Relaxed point defects in Sc5N3O3 (Cmcm)

Each is one defect in a periodic cell, named by the atoms that it adds and removes. Nearby atoms may have rearranged, and its site needn't be the most stable one. Unless it was free, the lattice is the bulk crystal's, which may come from another functional.

One N vacancy (N29O30Sc50), relaxed in r2SCAN:
109
Lattice="-7.723 -5.1847 0 7.723 -5.1847 0 0 -10.3695 15.4994" pbc="T T T"
N -4.641 -5.194 0.011
N -1.536 -5.167 0.022
N 1.536 -5.167 0.022
N 4.641 -5.194 0.011
N 0 -0.014 0.016
Sc -6.127 -6.557 0.688
Sc -3.077 -6.606 0.695
Sc 0 -6.589 0.71
Sc 3.077 -6.606 0.695
Sc 6.127 -6.557 0.688
N -1.544 -8.037 1.347
N 1.544 -8.037 1.347
N -4.646 -8.03 1.375
N 4.646 -8.03 1.375
Sc -3.069 -9.323 2.063
Sc 0 -9.346 2.055
Sc 3.069 -9.323 2.063
Sc -1.606 -4.217 2.096
Sc 1.606 -4.217 2.096
O -1.55 -10.846 2.602
O 1.55 -10.846 2.602
O -3.081 -5.638 2.598
O 0 -5.618 2.603
O 3.081 -5.638 2.598
O -6.201 -8.264 3.849
O 6.201 -8.264 3.849
O -3.094 -8.259 3.88
O 0 -8.266 3.882
O 3.094 -8.259 3.88
Sc -4.65 -6.865 3.85
Sc -1.546 -6.878 3.949
Sc 1.546 -6.878 3.949
Sc 4.65 -6.865 3.85
Sc 0 -12.02 4.01
O -3.083 -5.652 5.146
O 3.083 -5.652 5.146
O -1.545 -10.838 5.158
O 1.545 -10.838 5.158
O 0 -5.66 5.154
Sc -6.177 -9.334 5.698
Sc -3.096 -9.341 5.699
Sc 0 -9.328 5.712
Sc 3.096 -9.341 5.699
Sc 6.177 -9.334 5.698
N 0 -13.198 6.369
N -4.639 -8.037 6.398
N -1.547 -8.024 6.379
N 1.547 -8.024 6.379
N 4.639 -8.037 6.398
Sc -4.632 -11.785 7.05
Sc 4.632 -11.785 7.05
Sc -1.548 -11.782 7.061
Sc 1.548 -11.782 7.061
Sc 0 -6.595 7.057
N -6.18 -10.369 7.745
N 6.18 -10.369 7.745
N -3.088 -10.373 7.752
N 0 -10.371 7.755
N 3.088 -10.373 7.752
Sc 0 -14.147 8.445
Sc -4.633 -8.963 8.446
Sc 4.633 -8.963 8.446
Sc -1.546 -8.962 8.452
Sc 1.546 -8.962 8.452
N -4.634 -12.711 9.098
N -1.544 -12.719 9.118
N 1.544 -12.719 9.118
N 4.634 -12.711 9.098
N 0 -7.529 9.1
Sc -6.178 -11.417 9.799
Sc -3.093 -11.412 9.805
Sc 0 -11.411 9.812
Sc 3.093 -11.412 9.805
Sc 6.178 -11.417 9.799
O 0 -15.091 10.34
O -3.084 -15.094 10.353
O 3.084 -15.094 10.353
O -1.547 -9.908 10.354
O 1.547 -9.908 10.354
Sc -4.635 -13.899 11.627
Sc -1.548 -13.889 11.566
Sc 1.548 -13.889 11.566
Sc 4.635 -13.899 11.627
O -6.177 -12.493 11.624
O -3.088 -12.492 11.629
O 0 -12.493 11.632
O 3.088 -12.492 11.629
O 6.177 -12.493 11.624
Sc 0 -8.714 11.62
O -3.099 -15.098 12.908
O 0 -15.11 12.883
O 3.099 -15.098 12.908
O -1.544 -9.914 12.903
O 1.544 -9.914 12.903
Sc -1.55 -16.606 13.431
Sc 1.55 -16.606 13.431
Sc -3.091 -11.411 13.44
Sc 3.091 -11.411 13.44
Sc 0 -11.409 13.465
N 0 -17.893 14.151
N -4.634 -12.707 14.158
N -1.537 -12.707 14.191
N 1.537 -12.707 14.191
N 4.634 -12.707 14.158
Sc 0 -14.175 14.713
Sc -6.182 -14.136 14.798
Sc -3.079 -14.143 14.81
Sc 3.079 -14.143 14.81
Sc 6.182 -14.136 14.798
